Relaxed structures from a DFT study of an O vacancy near the interface of HfO2/SiO2 on Si(110)

They can include metastable forms and reference structures, such as a clean host or a free molecule. Learned potentials proposed many of the starting structures, and made any amorphous part.

A periodic cell (H4Hf34O129Si122), relaxed in HSE06:
289
Lattice="10.8885 0 0 0 11.549 0 -0.6497 0.8591 35.8661" pbc="T T T"
Si 2.405 5.846 0.194
Si 8.025 5.996 0.285
Si 1.187 7.903 0.341
Si 6.712 7.968 0.277
Si 2.557 9.854 0.256
Si 7.904 10.03 0.348
Si 6.771 3.955 0.359
Si 6.504 0.374 0.535
Si 8.114 2.039 0.522
Si 2.593 2.128 0.472
Si 1.241 0.215 0.566
Si 1.114 3.933 0.554
Si 3.929 5.956 2.096
Si 5.305 7.901 2.196
Si 3.891 9.795 2.231
Si 5.356 4.062 2.278
Si 9.339 5.975 2.278
Si 10.722 7.913 2.295
Si 9.329 9.849 2.276
Si 5.182 0.202 2.409
Si 9.441 2.092 2.426
Si 3.932 2.174 2.382
Si 10.77 0.164 2.455
Si 10.695 4.05 2.456
Si 2.587 5.983 4.119
Si 6.638 0.182 4.248
Si 6.658 4.067 4.229
Si 8.004 5.991 4.209
Si 1.185 7.888 4.217
Si 6.615 7.888 4.172
Si 2.565 9.79 4.199
Si 7.989 9.804 4.215
Si 1.244 0.181 4.31
Si 7.982 2.115 4.259
Si 2.537 2.155 4.268
Si 1.203 4.086 4.316
Si 5.271 0.198 6.148
Si 5.276 4.061 6.13
Si 3.906 5.977 6.096
Si 9.351 5.986 6.139
Si 5.273 7.888 6.105
Si 3.93 9.81 6.124
Si 9.35 9.808 6.148
Si 10.711 0.191 6.16
Si 3.926 2.134 6.155
Si 9.359 2.128 6.179
Si 10.713 4.066 6.224
Si 10.73 7.892 6.152
Si 1.215 0.193 8.026
Si 7.974 5.982 8.039
Si 6.597 7.888 8.042
Si 6.62 0.205 8.065
Si 2.559 2.131 8.068
Si 7.986 2.132 8.101
Si 1.197 4.051 8.144
Si 6.622 4.052 8.056
Si 2.566 5.965 8.064
Si 1.217 7.903 8.061
Si 2.571 9.822 8.053
Si 7.96 9.808 8.065
Si 9.4 5.998 9.898
Si 10.679 11.73 9.859
Si 3.87 2.138 10.017
Si 9.39 2.125 10.007
Si 5.285 4.03 9.994
Si 3.895 5.936 10.029
Si -0.156 7.92 9.963
Si 5.229 7.887 9.965
Si 3.893 9.827 10.014
Si 9.335 9.817 9.975
Si 5.248 11.756 9.972
Si -0.176 4.074 10.075
Si 1.092 11.73 11.748
Si 2.34 2.167 11.842
Si 6.839 4.026 11.78
Si 8.065 6.004 11.782
Si 6.681 7.883 11.8
Si 6.647 11.771 11.844
Si 1.212 7.871 11.876
Si 2.491 9.843 11.934
Si 8.007 9.827 11.934
Si 8.084 2.059 11.964
Si 2.519 5.946 11.98
Si 1.009 4.074 12.137
Si 5.351 4.108 13.494
Si 5.131 0.424 13.593
Si 3.825 2.34 13.571
Si 5.363 8.018 13.707
Si 4.055 9.921 13.7
Si -0.179 11.701 13.689
Si 4.052 6.015 13.78
Si 9.248 6.001 13.786
Si -0.12 7.795 13.781
Si 9.427 9.682 13.855
Si 9.199 1.903 14.09
Si 10.399 4.001 14.15
O 1.179 11.854 14.662
H 5.841 0.633 14.856
H 8.255 6.21 14.877
O 6.267 8.361 15.038
O 3.273 2.785 15.092
O 5.615 3.964 15.16
O 0.771 7.829 15.193
O 3.484 5.476 15.263
O 8.688 9.298 15.29
O 3.717 9.71 15.305
O 8.239 1.481 15.385
O 0.133 4.253 15.685
Si 4.092 4.035 15.801
Si 7.224 9.24 15.994
O 6.852 10.816 16.147
Si 1.199 11.557 16.234
O 0.364 10.181 16.406
Si 7.647 0.604 16.636
Si 0.854 8.646 16.572
Si 3.373 9.92 16.843
O 2.646 11.367 16.909
O 0.489 1.199 16.998
Si -0.236 4.519 17.224
O 2.349 8.702 17.188
O 4.038 3.912 17.386
O 9.304 5.41 17.421
O 7.123 8.544 17.439
O 6.587 1.466 17.525
O 8.831 11.68 17.634
O -0.104 8.037 17.693
O 0.98 5.254 18.006
O 4.483 9.929 18.01
O 10.359 3.174 18.065
Si 0.47 1.965 18.394
Si 8.581 5.848 18.779
O 6.992 6.008 18.808
O 1.93 2.353 18.976
Si 6.559 1.831 19.108
O 8.96 7.404 19.224
Hf 3.662 3.603 19.28
Si 10.482 8.03 19.259
Hf 6.8 8.097 19.302
O 7.294 3.221 19.367
O 4.626 7.813 19.476
Si 4.243 9.423 19.547
Hf 9.211 11.175 19.49
O -0.052 1.034 19.645
Si 1.19 5.518 19.606
O 5.024 2.009 19.71
O 2.792 5.524 19.814
O 7.915 9.677 19.869
O 7.329 0.651 19.954
O 0.581 6.983 19.987
O 10.486 9.461 20.004
O 8.947 5.063 20.144
O 2.867 9.894 20.176
O 4.992 4.697 20.399
O 5.543 9.832 20.441
O 0.514 4.389 20.518
Hf 6.956 4.601 20.753
Hf 1.629 1.443 21.094
O 3.026 2.914 21.107
Hf 4.246 6.51 21.135
O 6.424 6.788 21.212
O 9.085 11.322 21.539
Hf 7.003 10.772 21.554
O 3.201 12.025 21.842
Hf 4.607 2.093 21.993
Hf 10.061 4.817 21.981
O 3.102 7.952 21.971
O 0.764 11.194 21.998
O 6.386 3.07 22.053
O 9.538 7.42 22.199
Hf 2.526 9.994 22.179
Hf 10.02 9.418 22.254
O 8 5.065 22.544
O 7.834 9.223 22.536
O 5.676 11.94 22.549
O 3.414 5.553 22.734
O 1.048 2.147 22.829
O 9.501 3.007 22.756
Hf 7.637 7.148 22.896
O 0.593 5.591 23.002
O 0.989 8.788 22.983
Hf 10.152 0.913 23.257
Hf 1.849 6.995 23.472
O 3.785 2.902 23.701
Hf 7.604 2.968 23.742
O 3.904 9.96 23.715
O 8.259 1.055 23.834
O 9.807 10.512 23.895
O 6.022 4.672 24.475
Hf 4.066 4.885 24.508
Hf 5.047 8.468 24.638
Hf 5.021 11.662 24.561
Hf 1.965 2.303 24.736
O 3.515 7.083 24.741
O 6.366 10.16 24.667
O 6.064 1.862 24.766
O 8.421 6.626 24.773
O 0.244 1.161 25.014
O 3.178 0.761 25.241
O 2.161 4.285 25.276
O 0.81 6.808 25.382
Hf 8.33 10.475 25.454
O 7.971 3.488 25.667
O 9.738 9.125 25.977
Hf 7.202 5.431 26.052
O 5.945 7.058 26.085
Hf 9.876 7.257 26.109
O 8.963 11.99 26.452
O 4.621 9.214 26.616
O 5.293 11.794 26.634
Hf 6.462 2.321 26.725
O 3.943 5.424 26.669
Hf 1.822 5.66 26.84
O 1.656 2.043 26.885
Hf -0.036 12.066 27.045
O 7.438 9.833 27.136
O 4.438 2.554 27.212
Hf 3.3 0.786 27.406
O 6.278 4.243 27.433
O 8.65 6.11 27.35
O 1.781 10.822 27.369
Hf 4.528 7.344 27.502
O 0.2 4.657 27.581
O 2.511 7.551 27.596
Hf 5.779 10.211 27.948
O -0.051 7.381 27.986
Hf 1.167 9.022 28.271
Hf 4.456 4.182 28.433
O 6.872 1.593 28.489
O -0.373 1.747 28.48
O 2.512 4.545 28.501
O -0.447 10.442 28.482
Hf 1.086 3.034 28.705
Hf 9.826 5.662 29.001
O 5.393 8.514 28.986
O 4.323 11.426 29.016
O 4.955 6.057 29.062
O 2.668 1.811 29.271
O 8.296 4.629 29.749
O 8.093 11.287 29.676
Si 9.557 10.632 29.839
Si 7.351 1.148 29.953
O 0.233 4.317 30.149
O 1.788 8.936 30.078
O 4.714 3.283 30.329
O 9.253 9.165 30.339
Hf 4.134 1.126 30.593
O 8.366 2.192 30.62
O 9.782 6.742 30.658
Hf 5.401 7.215 30.67
O 6.064 0.899 30.889
O -0.429 11.47 30.88
Si 8.202 3.736 31.079
O 7.267 7.54 31.066
Si 8.826 7.9 31.217
O 4.019 8.372 31.414
Si 2.426 8.47 31.507
O 0.452 2.299 31.667
Si 0.08 3.88 31.72
Si 5.223 4.033 31.728
O 4.871 5.58 31.73
O 6.819 3.883 31.889
O 1.811 7.033 31.928
Si -0.198 0.879 32.141
O 9.418 4.067 32.12
O 3.319 11.768 32.133
O 1.122 4.652 32.681
O 2.017 9.505 32.663
O 4.451 3.096 32.829
O 9.041 8.338 32.76
O 9.301 1.086 32.938
Si 2.305 11.016 33.143
O 0.884 11.772 33.126
Si 1.303 6.188 33.196
O -0.163 6.612 33.696
Si 9.599 7.676 34.097
Si 8.971 1.136 34.51
Si 4.367 3.056 34.456
O 2.285 6.405 34.489
O 2.765 10.92 34.708
O 8.156 2.477 34.931
O 2.825 3.067 34.937
O 8.422 6.897 34.884
O 8.179 11.322 34.909
O 5.043 1.69 35.016
O 5.127 4.404 34.961
O -0.618 8.824 35.019
H 5.16 8.8 34.953
O -0.504 1.236 35.243
H -0.485 4.621 35.286

A periodic cell (H4Hf34O129Si122), relaxed in HSE06:
289
Lattice="10.8885 0 0 0 11.549 0 -0.6497 0.8591 35.8661" pbc="T T T"
Si 2.405 5.856 0.191
Si 8.029 5.999 0.298
Si 1.183 7.911 0.335
Si 6.719 7.973 0.275
Si 2.558 9.86 0.256
Si 7.908 10.039 0.344
Si 6.773 3.962 0.366
Si 6.506 0.383 0.53
Si 8.117 2.046 0.524
Si 2.596 2.138 0.474
Si 1.245 0.223 0.567
Si 1.117 3.942 0.553
Si 3.932 5.963 2.094
Si 5.31 7.907 2.194
Si 3.894 9.8 2.232
Si 5.358 4.067 2.283
Si 9.344 5.981 2.288
Si 10.725 7.92 2.295
Si 9.333 9.856 2.274
Si 5.186 0.207 2.406
Si 9.445 2.097 2.427
Si 3.936 2.179 2.385
Si 10.775 0.17 2.457
Si 10.7 4.056 2.456
Si 2.592 5.988 4.12
Si 6.643 0.186 4.246
Si 6.663 4.072 4.233
Si 8.009 5.996 4.217
Si 1.191 7.893 4.216
Si 6.62 7.893 4.17
Si 2.571 9.795 4.203
Si 7.995 9.809 4.214
Si 1.25 0.185 4.312
Si 7.987 2.119 4.261
Si 2.543 2.159 4.272
Si 1.209 4.09 4.316
Si 5.278 0.201 6.149
Si 5.284 4.064 6.136
Si 3.914 5.98 6.097
Si 9.359 5.99 6.144
Si 5.28 7.892 6.103
Si 3.936 9.814 6.129
Si 9.358 9.811 6.146
Si 10.719 0.194 6.162
Si 3.934 2.138 6.158
Si 9.366 2.131 6.181
Si 10.721 4.069 6.225
Si 10.739 7.895 6.154
Si 1.224 0.195 8.03
Si 7.984 5.986 8.045
Si 6.606 7.891 8.037
Si 6.629 0.206 8.066
Si 2.569 2.133 8.072
Si 7.996 2.133 8.105
Si 1.206 4.052 8.144
Si 6.633 4.054 8.061
Si 2.575 5.966 8.066
Si 1.226 7.905 8.063
Si 2.581 9.824 8.063
Si 7.97 9.811 8.064
Si 9.41 5.999 9.905
Si 10.691 11.731 9.864
Si 3.884 2.139 10.02
Si 9.4 2.126 10.012
Si 5.299 4.03 10.001
Si 3.907 5.935 10.03
Si -0.144 7.921 9.967
Si 5.239 7.888 9.958
Si 3.904 9.829 10.027
Si 9.346 9.818 9.973
Si 5.26 11.756 9.974
Si -0.167 4.075 10.074
Si 2.356 2.17 11.845
Si 6.849 4.024 11.793
Si 8.078 6.001 11.792
Si 6.692 7.881 11.787
Si 1.109 11.734 11.75
Si 6.662 11.771 11.846
Si 1.23 7.871 11.877
Si 8.021 9.825 11.931
Si 8.099 2.059 11.973
Si 2.532 5.943 11.981
Si 2.507 9.846 11.956
Si 1.019 4.072 12.132
Si 5.363 4.105 13.512
Si 5.146 0.433 13.595
Si 3.833 2.343 13.582
Si 5.369 8.012 13.687
Si 4.079 9.926 13.727
Si -0.157 11.706 13.692
Si 4.061 6.009 13.786
Si 9.267 5.996 13.795
Si -0.097 7.786 13.782
Si 9.46 9.683 13.84
Si 9.208 1.898 14.104
Si 10.423 3.994 14.153
O 1.202 11.854 14.665
H 5.864 0.668 14.849
H 8.277 6.209 14.888
O 6.312 8.34 14.992
O 3.282 2.785 15.105
O 5.621 3.963 15.18
O 0.801 7.807 15.191
O 3.494 5.477 15.272
O 8.716 9.319 15.275
O 3.803 9.723 15.348
O 8.241 1.472 15.396
O 0.197 4.239 15.673
Si 4.096 4.036 15.819
Si 7.247 9.231 15.953
O 6.843 10.796 16.128
Si 1.216 11.54 16.235
O 0.392 10.157 16.385
Si 7.625 0.588 16.632
Si 0.889 8.629 16.568
Si 3.407 9.922 16.877
O 2.658 11.358 16.922
O 0.477 1.162 17.003
Si -0.175 4.504 17.211
O 2.386 8.69 17.18
O 4.031 3.919 17.406
O 9.358 5.387 17.389
O 7.16 8.503 17.381
O 6.556 1.437 17.527
O 8.796 11.652 17.641
O -0.075 8.029 17.689
O 10.39 3.166 18.049
O 1.023 5.252 18.009
O 4.494 9.944 18.07
Si 0.46 1.932 18.396
Si 8.62 5.78 18.748
O 7.028 5.927 18.729
O 1.92 2.315 18.991
Si 6.528 1.813 19.11
O 8.971 7.35 19.19
Hf 6.831 7.982 19.218
Si 10.476 8.014 19.246
Hf 3.643 3.662 19.312
O 7.299 3.185 19.362
Hf 9.134 11.146 19.501
O -0.103 1.014 19.639
Si 1.226 5.54 19.61
O 4.733 7.906 19.597
Si 4.222 9.492 19.622
O 5.006 2.04 19.723
O 2.821 5.564 19.828
O 7.754 9.637 19.887
O 7.28 0.628 19.969
O 0.586 6.992 19.991
O 10.394 9.449 19.982
O 8.971 5.008 20.121
O 2.749 9.819 20.138
O 0.552 4.389 20.503
O 5.001 4.727 20.452
Hf 6.971 4.563 20.75
O 5.289 10.101 20.664
Hf 1.611 1.448 21.074
O 2.998 2.933 21.111
O 6.547 6.757 21.134
Hf 4.361 6.571 21.28
O 9.044 11.296 21.539
Hf 6.926 10.769 21.601
O 3.183 12.027 21.8
Hf 4.589 2.105 21.979
Hf 10.072 4.708 21.956
O 3.119 7.97 22.02
O 0.736 11.203 21.991
O 6.388 3.06 22.062
O 9.513 7.448 22.138
Hf 2.501 9.997 22.149
Hf 9.989 9.43 22.245
O 8.041 5.045 22.53
O 7.803 9.225 22.592
O 5.66 12.004 22.615
O 9.459 2.919 22.729
O 3.351 5.557 22.743
O 1.028 2.161 22.818
Hf 7.68 7.134 22.861
O 0.961 8.778 22.938
O 0.512 5.579 23.012
Hf 10.15 0.894 23.251
Hf 1.798 6.982 23.458
O 3.779 2.909 23.7
O 3.838 9.993 23.735
Hf 7.578 2.913 23.762
O 8.245 0.989 23.878
O 9.818 10.504 23.9
O 6.013 4.642 24.467
Hf 4.056 4.895 24.499
Hf 4.956 8.474 24.589
O 6.313 10.141 24.637
Hf 4.979 11.669 24.572
Hf 1.941 2.319 24.726
O 6.066 1.853 24.812
O 8.383 6.657 24.76
O 3.435 7.096 24.767
O 0.225 1.174 25.01
O 3.144 0.785 25.242
O 2.136 4.302 25.254
O 0.76 6.821 25.371
Hf 8.295 10.525 25.414
O 7.971 3.494 25.665
Hf 7.181 5.429 26.029
O 5.906 7.057 26.011
O 9.676 9.152 25.97
Hf 9.837 7.29 26.111
O 8.941 12.009 26.461
O 4.577 9.208 26.57
O 5.242 11.795 26.635
O 3.927 5.417 26.651
Hf 6.46 2.332 26.751
Hf 1.797 5.67 26.815
O 1.634 2.068 26.881
Hf -0.064 12.081 27.045
O 7.393 9.884 27.102
O 4.435 2.559 27.227
O 8.618 6.124 27.339
Hf 3.27 0.805 27.409
O 6.268 4.256 27.432
O 1.763 10.835 27.365
Hf 4.501 7.341 27.458
O 0.178 4.68 27.574
O 2.484 7.549 27.587
Hf 5.732 10.215 27.917
O -0.091 7.415 27.983
Hf 1.151 9.036 28.268
Hf 4.434 4.194 28.431
O 6.862 1.564 28.497
O -0.394 1.767 28.478
O 2.492 4.56 28.484
O -0.459 10.46 28.482
Hf 1.067 3.052 28.702
O 5.354 8.515 28.943
Hf 9.801 5.677 28.991
O 4.941 6.07 29.033
O 4.297 11.434 29.015
O 2.648 1.83 29.271
O 8.283 4.628 29.738
O 8.096 11.28 29.715
Si 9.571 10.649 29.855
Si 7.342 1.138 29.968
O 0.219 4.338 30.142
O 1.782 8.951 30.07
O 4.705 3.295 30.326
O 9.315 9.181 30.377
Hf 4.123 1.137 30.589
O 8.351 2.196 30.623
Hf 5.389 7.235 30.637
O 9.755 6.742 30.657
O 6.049 0.902 30.897
O -0.407 11.503 30.874
O 7.254 7.595 31.012
Si 8.193 3.742 31.074
Si 8.817 7.915 31.216
O 4.017 8.392 31.396
Si 2.424 8.488 31.498
O 0.455 2.323 31.667
Si 0.073 3.902 31.714
Si 5.217 4.051 31.721
O 4.873 5.6 31.704
O 6.812 3.897 31.886
O 1.813 7.051 31.923
Si -0.189 0.903 32.144
O 9.409 4.079 32.113
O 3.318 11.785 32.135
O 1.118 4.672 32.672
O 2.015 9.524 32.655
O 4.445 3.124 32.829
O 8.994 8.32 32.772
O 9.307 1.102 32.937
Si 2.307 11.031 33.144
O 0.89 11.794 33.131
Si 1.304 6.206 33.19
O -0.163 6.629 33.685
Si 9.59 7.677 34.102
Si 8.974 1.147 34.509
Si 4.369 3.073 34.456
O 2.285 6.418 34.484
O 2.767 10.925 34.708
O 8.159 2.488 34.931
O 2.828 3.079 34.94
O 8.435 6.885 34.905
H 5.169 8.801 34.95
O 8.182 11.332 34.904
O 5.047 1.705 35.011
O 5.129 4.419 34.966
O -0.624 8.832 35.014
O -0.503 1.245 35.247
H -0.48 4.629 35.284

A periodic cell (H4Hf34O129Si122), relaxed in HSE06:
289
Lattice="10.8885 0 0 0 11.549 0 -0.6497 0.8591 35.8661" pbc="T T T"
Si 2.416 5.911 0.195
Si 2.597 9.882 0.239
Si 8.071 6.016 0.328
Si 1.175 7.957 0.312
Si 6.754 7.99 0.267
Si 7.924 10.073 0.314
Si 6.805 3.994 0.383
Si 6.519 0.422 0.486
Si 8.146 2.068 0.506
Si 2.626 2.184 0.451
Si 1.137 3.983 0.536
Si 1.293 0.253 0.559
Si 3.947 5.99 2.098
Si 5.338 7.925 2.192
Si 3.915 9.814 2.229
Si 5.372 4.088 2.289
Si 9.366 6.004 2.316
Si 10.735 7.951 2.287
Si 9.342 9.889 2.261
Si 5.204 0.229 2.376
Si 9.467 2.112 2.419
Si 3.95 2.2 2.376
Si 10.72 4.075 2.447
Si 10.808 0.188 2.45
Si 2.603 6.002 4.122
Si 6.649 0.201 4.233
Si 6.675 4.083 4.241
Si 8.02 6.009 4.235
Si 1.202 7.91 4.213
Si 6.634 7.908 4.178
Si 2.589 9.807 4.206
Si 8.007 9.827 4.209
Si 1.262 0.194 4.32
Si 8.003 2.129 4.257
Si 2.557 2.168 4.269
Si 1.222 4.099 4.314
Si 5.286 0.204 6.144
Si 5.292 4.066 6.144
Si 3.92 5.984 6.103
Si 5.287 7.896 6.113
Si 3.942 9.817 6.141
Si 10.726 0.195 6.172
Si 3.939 2.14 6.161
Si 9.371 2.132 6.188
Si 10.727 4.07 6.225
Si 9.366 5.993 6.159
Si 10.745 7.901 6.156
Si 9.361 9.815 6.15
Si 1.22 11.737 8.049
Si 6.629 0.198 8.067
Si 2.567 2.125 8.074
Si 7.999 2.123 8.119
Si 6.635 4.047 8.076
Si 2.574 5.961 8.07
Si 7.987 5.981 8.059
Si 1.224 7.9 8.074
Si 6.606 7.885 8.054
Si 2.581 9.818 8.078
Si 7.972 9.804 8.073
Si 1.204 4.045 8.15
Si 9.404 5.989 9.924
Si 10.691 11.71 9.893
Si 3.877 2.119 10.024
Si 9.394 2.105 10.038
Si 5.288 4.013 10.009
Si 3.898 5.92 10.038
Si -0.144 7.91 9.986
Si 5.235 7.874 9.98
Si 3.896 9.812 10.05
Si 9.339 9.801 9.991
Si 5.255 11.737 9.977
Si -0.177 4.057 10.081
Si 2.343 2.141 11.846
Si 6.83 4.001 11.806
Si 8.056 5.978 11.8
Si 6.673 7.865 11.826
Si 1.104 11.699 11.788
Si 1.221 7.854 11.909
Si 6.653 11.742 11.85
Si 8.078 2.036 12
Si 2.51 5.917 11.982
Si 2.52 9.823 12.004
Si 8.02 9.798 11.959
Si 1.002 4.038 12.139
Si 5.34 4.083 13.523
Si 5.154 0.42 13.612
Si 3.817 2.313 13.579
Si 5.351 7.971 13.739
Si -0.179 11.677 13.726
Si 9.239 5.94 13.801
Si 4.029 5.981 13.785
Si -0.122 7.722 13.81
Si 4.093 9.914 13.798
Si 9.447 9.635 13.889
Si 9.168 1.837 14.145
Si 10.399 3.937 14.162
O 1.141 11.901 14.739
H 5.904 0.729 14.832
H 8.251 6.156 14.894
O 3.249 2.752 15.096
O 6.278 8.214 15.076
O 5.581 3.943 15.195
O 0.749 7.669 15.239
O 3.446 5.449 15.264
O 8.673 9.247 15.304
O 3.8 9.761 15.421
O 8.251 1.362 15.463
O 0.196 4.191 15.672
Si 4.046 4.008 15.812
Si 7.212 9.148 16.004
O 6.768 10.709 16.102
O 0.36 10.055 16.285
Si 1.115 11.48 16.286
Si 0.852 8.55 16.577
Si 7.554 0.476 16.662
Si 3.341 9.902 16.938
O 2.542 11.311 17.009
O 0.27 0.98 17.118
Si -0.191 4.468 17.203
O 2.35 8.63 17.181
O 3.946 3.894 17.397
O 9.358 5.381 17.363
O 6.459 1.351 17.496
O 7.145 8.482 17.467
O -0.12 8.038 17.741
O 8.629 11.475 17.752
O 10.327 3.136 18.027
O 0.996 5.231 18.01
O 4.398 9.92 18.163
Si 0.273 1.837 18.46
Si 8.602 5.712 18.727
O 7.008 5.815 18.704
O 1.767 2.195 19.012
Si 6.418 1.761 19.072
O 8.918 7.277 19.239
O 7.207 3.13 19.287
Hf 3.522 3.639 19.294
Hf 6.767 7.847 19.28
Si 10.393 8.007 19.282
Si 1.202 5.558 19.602
O -0.356 1.025 19.748
O 4.889 2.036 19.658
O 4.725 7.893 19.704
Si 4.108 9.434 19.698
Hf 8.803 11.105 19.679
O 2.796 5.604 19.805
O 7.108 0.596 19.986
O 0.499 6.971 20.034
O 8.972 4.895 20.072
O 10.204 9.406 20.064
O 7.424 9.516 20.135
O 2.572 9.559 20.151
O 0.595 4.346 20.469
O 4.909 4.598 20.506
Hf 6.923 4.492 20.699
O 4.898 10.18 20.887
Hf 1.506 1.484 21.076
O 2.9 2.942 21.085
O 6.497 6.573 21.116
Hf 4.326 6.471 21.351
O 3.101 12.061 21.703
O 8.697 11.021 21.765
Hf 4.569 2.149 21.884
Hf 10.058 4.523 21.864
O 6.41 3.019 22.037
Hf 6.624 10.426 21.976
O 0.679 11.254 22.023
Hf 2.571 10.055 22.107
Hf 10.072 9.466 22.318
O 3.44 8.063 22.388
O 8.095 4.975 22.453
O 9.417 2.781 22.634
O 8.793 8.035 22.551
O 5.586 12.08 22.583
O 3.034 5.563 22.677
O 6.221 8.561 22.804
O 1.03 8.715 22.793
O 1.013 2.261 22.852
O 0.165 5.787 22.89
Hf 7.291 6.772 23.148
Hf 10.206 0.937 23.379
Hf 1.688 6.897 23.488
O 3.85 3.033 23.61
O 3.836 10.2 23.729
Hf 7.588 2.927 23.764
O 9.891 10.525 23.964
O 8.377 1.071 24.134
Hf 4.736 8.398 24.189
O 6.246 4.734 24.346
Hf 4.213 5.044 24.331
O 6.629 10.473 24.297
Hf 5.038 11.75 24.551
Hf 2.019 2.441 24.7
O 6.082 1.96 24.811
O 8.519 6.459 24.822
O 3.327 7.037 24.858
O 0.315 1.242 25.068
O 2.164 4.422 25.131
O 3.22 0.935 25.235
O 0.744 6.814 25.362
Hf 8.385 10.646 25.453
O 5.982 7.055 25.563
O 8.056 3.502 25.675
O 9.668 9.148 25.972
Hf 7.275 5.374 26.083
Hf 9.849 7.299 26.153
O 4.682 9.23 26.229
O 4.101 5.356 26.517
O 5.307 11.858 26.58
O 9.038 12.068 26.605
Hf 1.91 5.682 26.733
Hf 6.582 2.283 26.778
O 1.724 2.2 26.881
O 7.394 9.928 27.045
Hf 4.565 7.359 27.126
Hf 0.033 12.161 27.114
O 4.564 2.577 27.274
O 1.846 10.901 27.336
Hf 3.323 0.908 27.388
O 8.625 6.185 27.424
O 6.429 4.174 27.486
O 2.579 7.57 27.487
O 0.279 4.77 27.579
Hf 5.683 10.224 27.741
O -0.036 7.487 28.008
Hf 1.245 9.065 28.233
Hf 4.573 4.242 28.413
O 2.63 4.642 28.429
O 6.953 1.44 28.499
O -0.268 1.859 28.538
O -0.336 10.497 28.521
Hf 1.183 3.153 28.716
O 5.173 6.148 28.738
O 5.222 8.551 28.711
Hf 9.877 5.728 29.02
O 4.35 11.454 28.951
O 2.727 1.884 29.265
O 8.383 4.625 29.737
O 8.259 11.259 29.822
Si 9.754 10.693 29.931
Si 7.434 1.084 29.989
O 1.889 8.968 30.022
O 0.327 4.406 30.171
O 4.826 3.276 30.286
Hf 5.48 7.312 30.396
Hf 4.215 1.136 30.548
O 8.391 2.201 30.628
O 9.616 9.251 30.568
O 9.759 6.773 30.683
O 7.319 7.824 30.747
O 6.123 0.853 30.898
O -0.209 11.615 30.87
Si 8.27 3.747 31.075
Si 8.859 7.992 31.204
O 4.131 8.402 31.29
O 4.997 5.645 31.435
Si 2.544 8.522 31.449
O 0.579 2.395 31.744
Si 0.159 3.96 31.741
Si 5.308 4.099 31.653
O 6.892 3.935 31.893
O 1.92 7.102 31.912
O 9.485 4.091 32.114
O 3.411 11.857 32.139
Si -0.062 0.966 32.182
O 2.162 9.576 32.599
O 1.179 4.752 32.702
O 4.486 3.277 32.804
O 8.831 8.248 32.804
O 9.403 1.123 32.933
Si 2.417 11.07 33.143
Si 1.362 6.294 33.182
O 0.994 11.827 33.176
O -0.117 6.737 33.618
Si 9.585 7.696 34.099
Si 4.405 3.163 34.428
Si 9.016 1.173 34.496
O 2.317 6.505 34.493
O 2.852 10.923 34.714
O 8.197 2.515 34.912
O 2.865 3.146 34.921
H 5.2 8.793 34.947
O 8.207 11.363 34.877
O 5.081 1.782 34.964
O 5.161 4.496 34.972
O 8.525 6.851 34.976
O -0.63 8.881 34.981
O -0.478 1.265 35.261
H -0.454 4.68 35.26
